Relaxed structures: amorphous SiO2/HfO2 with an oxide layer of 50% Li and 50% Ra

Each slab has the added oxide between SiO2 below and HfO2 above. Learned potentials melted, quenched and relaxed it. DFT then relaxed only its middle, for up to 12 steps.

A slab (Hf24Li4O102Ra4Si24), relaxed in r2SCAN:
158
Lattice="10.5 0 0 0 10.5 0 0 0 29" pbc="T T F"
O 6.88 1.986 5.372
O 9.453 3.037 5.361
O 0.9 5.006 5.465
O 8.8 5.603 5.586
O 7.811 8.13 5.607
O 8.746 0.333 5.745
O 3.539 5.602 5.763
Si 8.409 1.913 5.948
O 6.226 5.941 5.865
O 4.389 0.881 6.024
Si 9.922 4.499 5.981
O 1.839 7.519 5.976
O 4.967 3.49 6.07
Si 2.026 5.938 6.229
Si 7.684 6.596 6.208
Si 5.539 1.998 6.294
O 10.185 8.838 6.294
O 2.057 10.131 6.276
Si 4.941 5.082 6.381
Si 8.664 9.329 6.355
Si 1.22 8.806 6.718
Si 3.386 0.126 7.066
O 8.416 2.32 7.519
O 10.035 4.465 7.61
O 5.978 1.661 7.84
O 1.813 5.718 7.83
O 7.998 6.759 7.823
O 3.985 9.291 7.751
O 8.048 9.364 7.875
O 4.933 5.23 7.985
O 3.024 1.074 8.309
O 1.264 8.725 8.34
O 1.68 3.224 8.407
Si 0.859 4.606 8.524
O 5.887 7.891 8.534
Si 7.259 2.281 8.634
Si 7.469 8.053 8.675
Si 4.512 8.521 9.052
Si 2.741 2.347 9.242
O 6.704 3.688 9.27
Si 5.189 4.325 9.302
O 4.142 3.12 9.409
O 3.543 7.329 9.53
O 10.064 10.142 9.669
O 7.877 1.331 9.815
Si 0.766 9.057 9.817
O 0.421 5.018 10.008
O 7.792 8.115 10.267
O 4.807 9.481 10.322
O 0.324 7.63 10.434
Si 9.13 0.611 10.586
O 4.88 5.282 10.585
O 2.145 2.093 10.704
O 1.939 9.665 10.754
Si 3.799 6.455 10.865
Si 0.763 6.213 11.06
O 10.054 1.768 11.22
O 2.352 6.008 11.409
Si 7.825 8.695 11.808
O 8.59 10.135 11.773
Si 1.037 2.08 11.911
Si 4.837 9.01 11.872
O 4.427 7.427 12.006
Li 9.645 4.108 12.373
O 10.403 5.953 12.36
O 6.346 9.111 12.399
Si 2.066 9.829 12.388
O 3.733 9.86 12.705
O 1.519 0.803 12.823
O 0.819 3.35 12.799
O 8.45 7.649 12.838
O 1.318 8.724 13.191
Si 9.294 6.384 13.541
O 8.496 4.997 13.672
Ra 2.521 6.816 14.601
O 10.117 6.886 14.805
Li 7.6 4.066 15.274
Ra 0.081 3.492 15.504
Ra 10.307 9.723 15.461
Ra 3.928 0.499 15.579
O 7.716 2.191 16.084
O 2.383 8.912 16.128
O 2.025 5.017 16.2
O 1.737 1.599 16.299
Li 7.038 6.972 16.359
Li 9.374 6.752 16.504
O 7.951 5.381 16.571
O 8.18 8.399 16.653
O 5.95 0.005 17.843
Hf 7.165 1.79 17.873
O 3.429 6.926 17.907
O 0.77 7.057 17.944
O 5.912 3.492 17.989
O 3.296 0.093 18.053
O 3.239 3.351 18.08
O 0.692 3.556 18.09
Hf 2.234 5.189 18.116
Hf 2.274 8.696 18.108
O 0.725 10.251 18.052
O 6.327 6.995 18.155
Hf 1.981 1.732 18.264
Hf 7.342 8.975 18.326
Hf 7.283 4.999 18.377
O 8.464 0.317 18.541
O 8.369 3.152 18.794
O 8.967 5.507 19.385
Hf 4.776 6.96 19.549
O 8.924 8.517 19.516
Hf 4.69 0.045 19.614
Hf 4.627 3.399 19.627
Hf 10.072 10.299 19.622
Hf 10.055 3.679 19.658
O 3.661 5.226 19.733
Hf 10.267 7.014 19.659
O 3.664 8.71 19.681
O 0.51 1.714 19.946
O 3.454 1.701 19.942
O 6.064 1.703 20.007
O 6.142 5.205 20.108
O 0.936 5.264 20.065
O 0.946 8.72 20.1
O 6.146 8.833 20.07
O 4.959 3.483 21.743
O 10.209 3.479 21.735
O 4.959 6.984 21.742
O 10.207 6.982 21.735
O 4.96 10.486 21.742
O 10.209 10.483 21.739
O 2.239 3.485 21.93
O 7.488 3.486 21.936
O 2.239 6.983 21.935
O 7.488 6.987 21.942
O 2.24 10.482 21.933
O 7.49 10.488 21.937
Hf 1.125 1.733 22.216
Hf 6.374 1.736 22.226
Hf 1.126 5.232 22.217
Hf 6.376 5.236 22.227
Hf 1.127 8.733 22.218
Hf 6.377 8.737 22.225
Hf 3.71 3.483 23.326
Hf 8.964 3.483 23.323
Hf 3.713 6.982 23.327
Hf 8.966 6.984 23.326
Hf 3.712 10.483 23.325
Hf 8.964 10.485 23.325
O 2.567 1.736 23.742
O 5.01 1.733 23.702
O 10.262 1.734 23.695
O 2.567 5.233 23.747
O 5.011 5.235 23.701
O 10.262 5.231 23.692
O 2.568 8.734 23.748
O 5.01 8.733 23.698
O 10.262 8.729 23.694
O 7.819 1.737 23.75
O 7.821 5.234 23.753
O 7.82 8.74 23.752

A slab (Hf24Li4O102Ra4Si24), relaxed in r2SCAN:
158
Lattice="10.5 0 0 0 10.5 0 0 0 29" pbc="T T F"
O 8.882 0.385 5.042
O 0.942 1.291 5.135
O 3.593 0.827 5.269
O 0.524 9.231 5.264
O 6.196 0.616 5.354
O 0.556 6.672 5.496
Si 10.387 0.167 5.621
O 7.774 2.646 5.835
O 2.601 3.229 5.777
Si 7.65 1.052 5.887
Si 2.325 1.642 5.878
O 9.667 4.363 5.993
O 2.803 8.039 6.001
Si 1.197 8.036 6.117
O 5.389 7.23 6.184
Si 4.857 0.524 6.252
O 7.023 5.058 6.258
Si 8.195 3.984 6.614
O 4.294 5.002 6.588
Si 0.125 5.529 6.562
Si 5.708 5.776 6.845
Si 4.173 8.086 6.861
Si 2.924 4.26 6.992
O 4.696 9.592 6.954
O 10.269 0.291 7.232
O 1.544 5.079 7.222
O 7.701 0.554 7.439
O 2.305 1.253 7.481
O 4.858 1.587 7.51
O 9.619 6.216 7.656
O 0.794 8.129 7.714
O 8.791 8.791 8.136
Si 8.999 10.402 8.142
O 8.339 3.732 8.21
Si 3.509 1.893 8.387
O 3.242 3.494 8.397
O 5.988 5.991 8.433
O 3.883 7.493 8.355
Si 9.894 7.629 8.393
Li 2.039 7.034 9.218
Si 4.858 6.63 9.469
O 9.089 0.3 9.685
O 3.542 1.193 9.806
Si 8.443 3.873 9.816
O 3.756 5.529 9.9
O 10.344 7.461 9.925
O 9.203 5.228 10.232
O 6.925 3.854 10.41
O 9.313 2.696 10.476
O 1.422 5.697 10.732
O 5.352 7.417 10.776
O 2.417 3.291 10.868
Si 10.33 6.149 10.938
Si 8.857 1.212 11.032
Si 2.818 4.85 11.07
Si 3.368 2.025 11.184
O 7.239 1.443 11.377
O 4.834 2.568 11.582
Si 6.453 2.853 11.63
O 3.961 9.254 12.021
Si 5.356 8.378 12.225
O 9.582 0.718 12.329
O 2.652 1.074 12.253
O 10.046 6.455 12.438
O 6.769 9.047 12.396
O 3.466 5.026 12.493
Li 0.734 0.411 12.959
O 6.657 3.54 13.043
Si 3.347 10.316 13.134
Li 4.775 3.958 13.334
Ra 7.636 6.081 13.519
O 5.093 7.551 13.635
Ra 1.93 6.802 13.683
O 2.005 9.733 13.836
O 4.478 0.43 14.051
Ra 7.201 0.487 14.24
O 0.01 8.123 15.217
O 5.625 5.899 15.7
Hf 4.976 7.939 15.741
O 3.094 8.133 15.735
O 0.8 5.282 15.795
O 5.722 3.157 15.949
O 3.421 4.433 16.014
O 8.357 6.187 15.985
Hf 1.396 9.301 15.981
O 0.964 0.64 16.282
O 5.738 9.687 16.273
Ra 3.525 1.468 16.417
Si 5.024 4.569 16.403
Hf 10.088 6.838 16.701
Si 1.965 4.744 16.803
Li 10.469 2.013 17.092
O 8.227 1.436 17.428
O 1.588 3.335 17.543
Hf 7.15 6.237 17.706
O 5.656 7.635 17.727
O 0.861 8.441 17.713
Hf 6.757 2.744 17.805
O 8.171 4.303 17.783
O 2.21 5.989 17.76
O 8.517 7.871 17.751
O 5.553 4.651 17.938
O 3.451 9.757 18.03
O 5.55 1.185 18.244
Hf 5.419 9.677 18.384
O 10.125 6.127 18.712
O 10.11 2.442 19.221
Hf 8.728 0.898 19.333
Hf 1.86 9.439 19.38
O 10.172 10.045 19.383
Hf 1.634 2.896 19.639
Hf 9.15 4.392 19.55
Hf 9.297 8.148 19.561
O 7.389 9.719 19.635
O 2.432 0.996 19.687
O 3.011 4.384 19.707
O 7.637 6.142 19.725
Hf 1.656 6.185 19.663
O 3.071 7.8 19.691
O 7.462 2.691 19.766
O 0.542 4.506 20.331
O 0.634 7.874 20.313
O 4.966 9.687 20.668
O 4.931 2.641 20.956
O 4.999 6.168 20.953
O 8.385 0.911 21.406
O 8.371 4.401 21.433
O 8.381 7.992 21.402
Hf 3.869 0.945 21.457
Hf 4.004 4.426 21.504
Hf 3.968 7.878 21.508
O 2.534 9.66 21.506
O 2.495 2.656 21.56
O 2.561 6.162 21.581
Hf 6.878 2.669 21.789
Hf 6.878 6.172 21.788
Hf 6.878 9.67 21.792
O 5.988 0.919 22.414
O 10.463 2.66 22.445
O 5.99 4.42 22.407
O 10.463 6.165 22.448
O 5.987 7.92 22.415
O 10.462 9.664 22.457
Hf 9.402 4.418 23.148
Hf 9.4 0.917 23.161
Hf 9.4 7.918 23.157
O 3.041 0.916 23.334
O 3.042 4.42 23.333
O 3.045 7.918 23.345
Hf 1.714 2.665 23.381
Hf 1.715 6.166 23.384
Hf 1.715 9.663 23.387
O 8.186 2.667 23.508
O 8.184 6.162 23.504
O 8.184 9.664 23.514
O 0.675 0.918 24.23
O 0.675 4.413 24.221
O 0.674 7.912 24.229

A slab (Hf24Li4O102Ra4Si24), relaxed in r2SCAN:
158
Lattice="10.5 0 0 0 10.5 0 0 0 29" pbc="T T F"
O 8.595 2.858 5.339
O 0.786 3.398 5.515
O 10.207 0.818 5.603
O 5.875 2.416 5.66
O 2.65 5.409 5.677
O 3.262 2.797 5.814
Si 10.053 2.413 5.941
O 3.583 8.041 5.887
O 1.741 9.798 5.879
O 4.184 0.282 6.099
Si 7.246 3.088 6.24
Si 2.167 3.931 6.218
Si 4.482 1.883 6.344
O 9.866 8.601 6.297
Si 0.245 10.005 6.413
O 7.181 4.684 6.523
O 5.073 6.066 6.451
Si 3.532 6.531 6.491
O 7.477 7.368 6.489
Si 3.209 9.513 6.475
Si 6.567 6.095 7.026
Si 8.673 8.107 7.321
O 7.49 2.323 7.649
O 10.048 2.59 7.551
O 4.572 2.184 7.934
O 2.063 4.099 7.853
O 2.935 6.519 8.012
O 0.291 10.341 8.004
O 3.147 9.309 8.077
O 8.343 9.506 8.116
Si 8.811 2.454 8.571
O 6.499 6.269 8.647
O 8.938 7.068 8.59
Si 2.335 5.307 8.924
Si 9.527 10.202 9.013
Si 2.497 9.852 9.405
O 2.934 0.852 9.503
O 9.103 1.159 9.518
Si 4.275 1.789 9.5
O 8.721 3.735 9.526
O 3.607 5.141 9.882
O 1.044 5.423 9.853
O 5.575 1.072 10.187
Si 9.13 7.595 10.181
O 9.581 9.171 10.228
Si 6.456 6.328 10.264
O 1.81 9.024 10.461
O 3.763 2.862 10.565
O 6.621 4.783 10.726
O 7.658 7.29 10.774
Si 7.94 3.894 10.947
O 5.109 6.84 11.022
O 10.236 7.016 11.195
Si 3.843 5.859 11.306
O 7.547 2.396 11.404
Si 0.985 6.018 11.389
Si 6.259 1.426 11.654
O 2.474 6.665 11.681
O 8.865 4.586 12.011
Li 9.492 1.364 12.056
Si 3.838 3.051 12.193
Li 1.175 8.913 12.225
O 6.901 0.185 12.409
O 4.111 4.681 12.4
O 5.188 2.21 12.569
O 0.787 4.992 12.586
O 0.178 0.079 12.675
O 2.593 2.597 13.042
O 10.242 2.638 13.169
Si 9.957 4.219 13.205
O 0.362 8.295 13.926
O 8.42 9.299 13.873
Si 10.059 9.663 13.878
Si 7.024 10.178 14.006
Hf 1.227 1.548 14.271
O 5.58 9.597 14.412
O 9.417 4.746 14.569
O 2.853 0.512 14.923
O 7.258 0.783 15.146
O 10.355 0.149 15.157
Ra 3.454 4.669 15.436
O 5.029 2.535 15.514
Hf 4.742 0.689 15.566
Ra 8.876 7.04 15.627
O 1.121 2.693 15.851
Ra 7.701 3.234 16.036
O 6.665 5.738 16.244
Li 8.77 0.092 16.446
O 1.854 6.374 16.542
Ra 1.664 9.14 16.687
O 8.058 8.97 17.478
O 4.679 0.264 17.55
O 9.742 1.144 17.699
Hf 0.631 2.576 17.821
O 9.933 4.45 17.797
O 4.557 4.629 17.825
O 10.347 7.606 17.885
Hf 6.151 5.873 18.081
O 5.275 7.832 18.077
Hf 0.968 5.926 18.18
O 2.082 1.365 18.375
Hf 6.433 9.664 18.39
O 7.141 1.081 18.525
O 1.868 4.026 18.63
O 7.147 4.031 18.656
Li 6.041 2.567 18.76
O 7.827 6.425 19.123
O 2.651 9.341 19.136
Hf 3.587 0.649 19.37
O 2.531 6.372 19.386
Hf 9.077 8.027 19.391
Hf 8.901 0.737 19.502
Hf 3.601 4.451 19.511
Hf 8.835 4.567 19.511
Hf 3.868 7.861 19.566
O 4.509 2.564 19.87
O 9.868 2.648 19.875
O 7.668 9.481 19.932
O 4.986 6.021 20.028
O 10.191 6.119 20.014
O 5.016 9.665 20.015
O 10.198 9.701 19.955
O 3.714 0.87 21.634
O 8.965 0.876 21.628
O 3.71 4.374 21.632
O 8.959 4.376 21.629
O 3.713 7.874 21.635
O 8.962 7.867 21.632
O 0.99 0.869 21.83
O 6.242 0.87 21.821
O 0.988 4.37 21.835
O 6.238 4.37 21.822
O 0.99 7.864 21.833
O 6.239 7.871 21.823
Hf 5.124 2.619 22.113
Hf 10.375 2.619 22.116
Hf 5.123 6.12 22.112
Hf 10.373 6.117 22.122
Hf 5.123 9.621 22.116
Hf 10.377 9.617 22.115
Hf 2.461 0.868 23.22
Hf 7.711 0.87 23.212
Hf 2.462 4.368 23.221
Hf 7.708 4.369 23.213
Hf 2.461 7.866 23.222
Hf 7.709 7.869 23.214
O 1.313 2.618 23.646
O 3.754 2.619 23.586
O 6.561 2.62 23.639
O 9.002 2.622 23.584
O 3.757 6.12 23.588
O 6.562 6.12 23.637
O 9.003 6.119 23.593
O 1.312 9.616 23.645
O 3.755 9.622 23.591
O 6.562 9.62 23.64
O 9.003 9.623 23.582
O 1.314 6.117 23.652

A slab (Hf24Li4O102Ra4Si24), relaxed in r2SCAN:
158
Lattice="10.5 0 0 0 10.5 0 0 0 29" pbc="T T F"
O 2.804 2.815 5.395
O 8.186 3.61 5.376
O 5.684 2.677 5.542
O 4.209 0.537 5.605
O 9.304 6.249 5.632
O 0.268 4.088 5.716
O 7.726 0.898 5.76
O 0.856 7.983 5.817
Si 4.201 2.12 5.968
Si 9.264 4.665 6.049
O 6.186 9.282 6.038
Si 7.235 2.443 6.05
O 3.549 8.567 6.125
O 8.827 8.846 6.059
Si 1.425 3.113 6.286
Si 9.853 7.605 6.369
Si 4.667 9.713 6.426
Si 7.643 9.903 6.451
O 0.707 1.694 6.68
Si 2.077 8.446 6.801
O 1.689 9.894 7.405
O 4.124 2.274 7.573
O 8.797 4.752 7.604
O 7.365 2.613 7.673
O 1.978 3.761 7.671
Si 0.971 0.713 7.963
O 2.145 7.383 8.034
O 10.065 7.369 7.995
O 4.688 10.034 8.015
O 7.71 10.076 8.062
Si 2.926 2.761 8.54
Si 7.881 3.848 8.59
O 10.11 0.345 8.726
O 1.993 1.491 8.97
Si 0.854 7.152 8.998
O 5.8 7.602 9.02
O 6.858 4.979 9.204
Si 8.739 10.291 9.218
Si 5.02 9.094 9.399
O 8.703 2.944 9.681
O 0.808 5.778 9.845
Si 5.988 6.236 9.895
O 3.382 3.269 9.973
O 0.933 8.456 9.97
O 3.583 8.591 9.959
O 4.549 5.547 10.168
O 5.84 9.944 10.432
O 8.676 9.898 10.693
Si 2.265 8.979 10.851
Li 1.864 1.685 11.008
O 0.422 3.502 11.089
Si 3.871 4.403 11.052
O 2.302 0.007 11.247
Si 9.282 3.232 11.194
O 9.14 7.369 11.215
Si 1.015 5.037 11.287
O 8.597 4.701 11.433
O 6.553 6.628 11.368
O 2.527 4.968 11.739
Si 8.983 8.839 11.929
Si 9.106 6.042 12.144
O 4.706 3.66 12.173
O 2.285 8.038 12.16
O 8.879 2.197 12.304
O 0.165 5.726 12.511
O 7.538 8.748 12.714
O 10.2 9.267 12.812
Li 7.167 2.577 12.857
Si 6.817 7.255 12.856
Ra 4.829 10.206 12.912
O 8.11 6.319 13.403
O 5.773 2.112 13.83
Si 4.614 3.213 13.817
O 5.554 7.39 13.761
Hf 1.531 8.542 13.944
O 3.203 2.345 14.071
O 2.132 10.411 14.24
O 4.689 4.597 14.619
O 2.758 7.338 14.835
Ra 9.518 0.652 14.897
Si 2.675 1.193 15.142
O 0.057 8.449 15.319
Hf 4.51 6.536 15.45
O 3.86 0.593 16.037
O 1.405 1.735 15.993
O 7.67 2.062 15.994
Ra 8.771 4.821 15.998
O 4.847 8.358 16.446
O 6.44 6.294 16.471
O 3.993 5.72 17.206
Hf 0.13 8.479 17.248
Hf 6.537 1.778 17.486
O 8.491 8.664 17.547
O 4.944 3.071 17.619
Hf 3.824 9.705 17.608
O 6.031 10.339 17.616
O 9.996 3.069 17.656
O 2.09 8.647 17.706
O 10.304 10.479 17.675
O 10.113 6.589 17.76
Hf 6.455 8.219 17.828
Hf 1.005 1.77 18.027
Hf 5.702 5.023 18.014
O 7.388 3.787 18.195
O 2.749 0.801 18.664
O 2.008 3.349 18.767
O 6.974 6.431 18.899
O 7.826 1.333 19.02
Ra 2.23 6.138 19.073
O 4.775 8.674 19.131
Hf 3.833 2.795 19.308
Hf 8.941 3.134 19.307
Hf 8.894 10.123 19.263
Hf 8.853 6.863 19.376
O 7.428 8.827 19.686
Li 5.94 10.226 19.706
O 10.276 1.459 19.825
O 4.717 4.695 19.76
O 10.179 8.463 19.781
O 5.093 1.409 19.897
O 9.713 4.998 19.85
Li 2.276 10.221 20.145
O 3.6 3.172 21.473
O 8.851 3.18 21.476
O 3.605 6.678 21.472
O 8.853 6.677 21.478
O 3.603 10.184 21.477
O 8.854 10.177 21.477
O 0.878 3.178 21.672
O 6.129 3.175 21.67
O 0.881 6.676 21.666
O 6.131 6.678 21.674
O 0.88 10.177 21.674
O 6.133 10.178 21.668
Hf 5.014 1.426 21.96
Hf 10.266 1.427 21.96
Hf 5.018 4.926 21.956
Hf 10.265 4.927 21.961
Hf 5.019 8.428 21.958
Hf 10.267 8.426 21.961
Hf 2.352 3.176 23.06
Hf 7.599 3.176 23.06
Hf 2.353 6.675 23.055
Hf 7.603 6.676 23.064
Hf 2.353 10.177 23.062
Hf 7.602 10.177 23.06
O 3.646 1.428 23.436
O 8.894 1.429 23.431
O 3.647 4.926 23.426
O 8.896 4.928 23.436
O 3.647 8.428 23.428
O 8.897 8.427 23.434
O 1.204 1.427 23.488
O 6.453 1.426 23.487
O 1.206 4.929 23.486
O 6.455 4.926 23.485
O 1.206 8.424 23.487
O 6.456 8.43 23.488

A slab (Hf24Li4O102Ra4Si24), relaxed in r2SCAN:
158
Lattice="10.5 0 0 0 10.5 0 0 0 29" pbc="T T F"
O 7.322 1.73 5.361
O 6.641 9.567 5.44
O 9.236 10.458 5.469
O 7.495 7.1 5.626
O 0.609 8.67 5.585
O 7.77 4.581 5.678
O 1.306 0.767 5.829
Si 7.697 0.242 5.913
O 10.034 6.24 5.892
O 4.83 7.526 6.028
O 2.22 6.694 6.086
Si 0.179 10.134 6.124
Si 6.352 8.117 6.172
O 3.028 2.708 6.299
Si 7.357 3.101 6.267
Si 8.454 5.959 6.268
O 4.219 4.967 6.388
Si 0.727 7.261 6.386
Si 3.73 6.478 6.652
O 5.844 3.1 6.884
Si 1.938 1.7 7.001
Si 4.263 3.494 7.055
O 8.655 2.882 7.196
O 7.672 0.173 7.547
O 0.671 2.4 7.802
O 6.643 8.289 7.755
O 0.143 10.117 7.754
O 8.443 6.073 7.902
O 0.541 7.594 7.987
O 2.887 0.908 8.087
O 3.634 6.554 8.25
Si 9.725 2.888 8.383
O 3.903 3.24 8.648
Si 7.491 9.409 8.556
Si 0.024 8.908 8.835
O 10.012 4.357 9.018
O 8.913 8.802 9.062
Si 3.498 1.812 9.351
Si 8.991 5.582 9.373
O 9.235 1.907 9.584
Si 3.699 6.781 9.811
O 4.938 1.233 9.852
O 6.638 9.737 9.852
O 7.563 5.391 10.125
O 3.845 8.354 10.242
Li 0.732 1.123 10.267
O 5.011 6.027 10.325
O 2.296 6.18 10.332
O 0.694 9.304 10.268
O 10.037 6.392 10.355
O 2.384 1.937 10.464
Si 5.998 0.413 10.73
Si 8.665 2.087 11.146
Si 6.287 5.42 11.097
Si 0.93 6.088 11.209
O 7.256 1.241 11.319
Li 2.143 3.211 11.713
O 8.545 3.535 11.695
O 5.704 4.01 11.693
Si 3.971 9.007 11.725
O 9.981 1.342 11.855
Si 1.037 8.992 11.876
O 5.128 10.138 11.89
O 1.069 4.797 12.133
O 2.52 9.616 12.113
O 0.994 7.418 12.177
O 6.57 6.424 12.375
O 4.25 7.808 12.773
O 0.07 9.67 12.967
O 3.6 3.078 13.228
Si 5.062 3.824 13.177
Si 10.275 0.733 13.369
Si 5.385 6.841 13.436
Li 2.474 5.036 13.489
O 4.574 5.381 13.647
O 1.156 1.419 13.939
Ra 9.539 4.084 13.957
O 6.071 3.21 14.236
O 9.084 1.079 14.335
O 5.839 7.435 14.82
Hf 2.667 2.255 14.875
O 1.696 4.208 14.99
Ra 6.779 0.961 15.492
O 3.896 0.949 15.701
Ra 6.143 5.057 16.18
O 8.75 5.39 16.165
Ra 3.939 8.71 16.379
O 2.682 2.789 16.877
Hf 1.865 4.654 16.909
O 3.447 5.873 16.916
O 8.252 2.904 17.442
O 0.572 6.115 17.673
O 5.444 0.141 17.814
O 0.268 3.504 17.937
Hf 9.229 4.975 17.917
O 0.124 0.163 17.975
Hf 3.9 1.483 18.001
O 5.252 3.1 17.953
O 5.672 6.892 18.136
O 2.859 10.177 18.27
O 8.043 10.263 18.327
Li 9.355 8.967 18.399
Hf 9.132 1.468 18.471
Hf 3.913 6.115 18.865
O 8.827 7.069 18.902
O 2.59 4.615 19.056
O 7.557 4.876 19.123
O 2.577 7.469 19.253
O 2.474 1.798 19.511
Hf 0.689 6.909 19.547
Hf 1.361 10.489 19.464
Hf 6.443 10.484 19.525
Hf 6.377 3.278 19.555
Hf 6.954 6.823 19.635
Hf 1.239 3.329 19.717
O 7.674 1.754 19.862
O 0.156 8.774 20.041
O 5.125 1.558 20.068
O 10.449 1.67 20.107
O 10.489 5.071 20.145
O 5.256 5.173 20.142
O 5.886 8.613 20.097
O 1.244 3.379 21.764
O 6.492 3.384 21.757
O 1.246 6.885 21.763
O 6.493 6.88 21.755
O 1.245 10.381 21.767
O 6.494 10.381 21.757
O 3.963 3.382 21.949
O 3.966 10.384 21.95
O 9.218 3.383 21.957
O 3.967 6.882 21.957
O 9.216 6.885 21.952
O 9.219 10.382 21.957
Hf 5.083 1.634 22.236
Hf 10.335 1.633 22.249
Hf 5.08 5.131 22.239
Hf 10.331 5.135 22.242
Hf 5.083 8.634 22.237
Hf 10.335 8.632 22.248
Hf 2.497 3.38 23.347
Hf 7.744 3.382 23.343
Hf 2.497 6.882 23.348
Hf 7.744 6.881 23.342
Hf 2.501 10.381 23.348
Hf 7.747 10.38 23.343
O 1.202 1.633 23.725
O 6.45 1.635 23.71
O 1.199 5.136 23.715
O 6.446 5.133 23.714
O 1.205 8.631 23.723
O 6.451 8.633 23.711
O 3.646 1.632 23.766
O 8.891 1.632 23.77
O 3.641 5.128 23.767
O 8.889 5.135 23.766
O 3.647 8.635 23.766
O 8.893 8.63 23.77

A slab (Hf24Li4O102Ra4Si24), relaxed in r2SCAN:
158
Lattice="10.5 0 0 0 10.5 0 0 0 29" pbc="T T F"
O 2.17 0.05 5.423
O 4.675 0.869 5.448
O 9.89 1.242 5.382
O 7.197 1.579 5.625
O 4.207 8.718 5.785
O 5.341 3.475 5.903
Si 0.76 0.581 6.076
Si 3.661 10.243 6.053
Si 5.706 1.906 6.168
O 4.379 6.017 6.162
O 2.787 3.875 6.265
Si 8.631 1.666 6.375
Si 4.265 4.461 6.617
Si 4.683 7.5 6.775
O 0.191 9.733 6.782
O 0.354 4.46 6.933
O 1.183 1.843 7.001
O 8.65 3.185 6.965
O 6.298 7.531 7.037
Si 1.56 3.396 7.212
O 8.454 5.859 7.339
O 8.646 0.603 7.618
Si 9.352 4.511 7.568
O 3.704 10.429 7.678
O 5.608 1.663 7.785
Si 7.62 7.162 7.924
O 8.622 8.437 7.921
Si 9.533 9.768 7.925
O 3.813 7.754 8.131
O 4.452 4.374 8.242
Si 4.726 0.668 8.708
O 2.054 3.38 8.757
O 2.486 5.834 9.03
O 9.582 4.357 9.165
Si 3.168 4.406 9.268
O 10.147 9.954 9.421
O 7.457 6.78 9.517
Si 3.166 7.207 9.505
O 5.66 10.252 9.658
O 3.814 1.533 9.752
O 10.053 6.934 10.244
O 1.957 7.886 10.318
O 4.403 7.086 10.536
O 1.79 0.195 10.738
O 8.652 2.561 10.721
Si 9.546 3.906 10.679
Si 8.539 6.592 10.741
O 3.268 4.222 10.865
Si 0.264 10.181 10.891
Si 3.083 1.064 11.129
O 0.556 3.735 11.251
Si 0.723 7.392 11.3
Si 5.788 10.356 11.279
O 8.641 5.063 11.4
O 7.085 0.689 11.743
O 9.821 0.612 11.838
O 5.949 8.854 11.835
O 4.347 0.345 11.918
Si 8.479 1.522 11.938
Si 2.069 3.719 11.886
O 0.287 8.871 11.852
O 8.221 7.442 12.036
Si 4.79 7.603 12.021
O 2.533 2.179 12.139
O 0.862 6.364 12.506
O 3.571 8.266 12.817
O 5.667 6.606 12.876
O 8.433 2.357 13.309
O 2.187 4.491 13.274
Li 8.249 5.633 13.345
Hf 7.241 8.242 13.595
Li 0.121 9.665 13.629
Si 0.782 5.376 14.011
O 0.139 3.666 14.155
O 8.747 9.384 14.21
O 9.755 5.935 14.432
Hf 3.627 9.604 14.37
O 1.762 10.022 14.527
Si 9.361 2.767 14.61
O 5.791 9.129 14.671
Ra 4.252 5.51 14.885
O 7.337 6.752 14.855
O 4.37 0.93 15.096
O 1.674 5.986 15.213
O 9.855 1.369 15.321
Li 1.55 7.883 15.676
Ra 1.942 2.06 15.841
O 8.488 3.466 15.77
O 3.648 8.28 15.848
Hf 8.911 6.752 16.105
Hf 9.05 9.928 16.15
O 10.23 8.241 16.384
O 5.617 3.545 16.521
O 7.519 0.861 16.619
Hf 5.53 1.469 16.578
Hf 5.598 8.39 16.578
O 7.689 8.538 16.789
O 5.489 6.521 17.245
Hf 8.915 2.269 17.397
O 0.18 3.129 17.632
O 5.296 10.056 17.634
O 8.182 5.864 17.702
O 9.981 0.328 17.78
O 4.029 1.808 17.838
Hf 6.456 4.772 17.875
O 7.625 3.17 18.537
O 2.505 4.338 18.806
O 2.386 9.749 18.757
Ra 2.167 6.984 19.337
Hf 0.686 0.057 19.432
Hf 4.157 10.418 19.387
Hf 3.887 3.081 19.456
Hf 0.814 3.438 19.482
O 5.339 4.61 19.535
Ra 7.815 8.143 19.59
O 2.248 1.793 19.77
O 10.184 1.754 20.035
O 5.03 8.777 20.012
O 10.486 8.809 20.003
O 5.165 1.572 20.098
O 0.1 5.143 20.073
Li 7.585 3.087 20.373
O 3.708 3.406 21.668
O 8.959 3.4 21.664
O 3.701 6.915 21.672
O 8.953 6.91 21.665
O 3.699 10.413 21.669
O 8.949 10.41 21.663
O 0.986 3.407 21.856
O 6.236 3.408 21.856
O 0.979 6.909 21.863
O 6.228 6.91 21.866
O 0.977 10.411 21.863
O 6.227 10.409 21.865
Hf 10.365 1.659 22.148
Hf 10.37 5.155 22.147
Hf 10.364 8.66 22.149
Hf 5.115 1.66 22.151
Hf 5.119 5.157 22.153
Hf 5.112 8.661 22.157
Hf 7.703 3.405 23.247
Hf 7.703 6.907 23.25
Hf 7.7 10.408 23.249
Hf 2.452 3.407 23.251
Hf 2.45 6.91 23.254
Hf 2.448 10.411 23.253
O 3.743 1.66 23.626
O 8.993 1.654 23.622
O 3.747 5.159 23.622
O 8.998 5.154 23.616
O 3.741 8.665 23.629
O 8.993 8.66 23.62
O 1.301 1.663 23.678
O 6.553 1.661 23.677
O 1.306 5.157 23.677
O 6.559 5.156 23.677
O 1.301 8.66 23.677
O 6.553 8.659 23.68
